Relaxed point defects in CaY3CuAu3Si4 (P-6m2)

Each is one defect in a periodic cell, named by the atoms that it adds and removes. Nearby atoms may have rearranged, and its site needn't be the most stable one. Unless it was free, the lattice is the bulk crystal's, which may come from another functional.

One Cu vacancy (Au12Ca4Cu3Si16Y12), relaxed in r2SCAN:
47
Lattice="-8.345 0 -4.0825 4.1725 7.2269 -4.0825 0 0 -16.3301" pbc="T T T"
Y -2.05 3.641 -20.391
Y 0.002 7.12 -20.407
Ca -4.149 7.212 -20.446
Au -6.216 1.151 -18.361
Si -4.209 2.468 -18.372
Au -4.174 4.878 -18.368
Au -2.117 1.206 -18.315
Si -0.022 2.511 -18.257
Cu -0.007 4.815 -18.331
Si 2.007 5.922 -18.341
Si -1.993 5.977 -18.35
Y 2.054 3.633 -16.307
Y -2.059 3.665 -16.309
Y -0.007 7.156 -16.31
Au -6.212 1.219 -14.333
Au -2.122 1.15 -14.299
Si -4.127 2.471 -14.268
Si 0.003 4.787 -14.282
Au -4.157 4.885 -14.295
Si -2 6.035 -14.275
Si 2.011 6.027 -14.29
Y -2.046 3.654 -12.263
Y 2.072 3.671 -12.255
Y 0.006 7.18 -12.257
Au -2.05 1.233 -10.262
Si 0.032 2.519 -10.314
Au -6.271 1.241 -10.21
Si -4.162 2.426 -10.204
Au -4.172 4.841 -10.211
Cu 0.013 4.821 -10.24
Si -1.987 5.956 -10.222
Si 2.001 5.981 -10.228
Ca 0.015 0.048 -8.182
Y -2.036 3.633 -8.181
Y 2.051 3.66 -8.183
Y 0.012 7.151 -8.171
Ca -4.175 7.186 -8.141
Au -6.29 1.188 -6.075
Au -2.069 1.204 -6.115
Si -4.182 2.379 -6.14
Si -0.004 2.532 -6.126
Au -4.173 4.794 -6.109
Cu 0.002 4.817 -6.119
Si -2.014 5.925 -6.131
Si 1.993 5.963 -6.116
Ca -0.015 0.029 -4.052
Y 2.039 3.63 -4.065
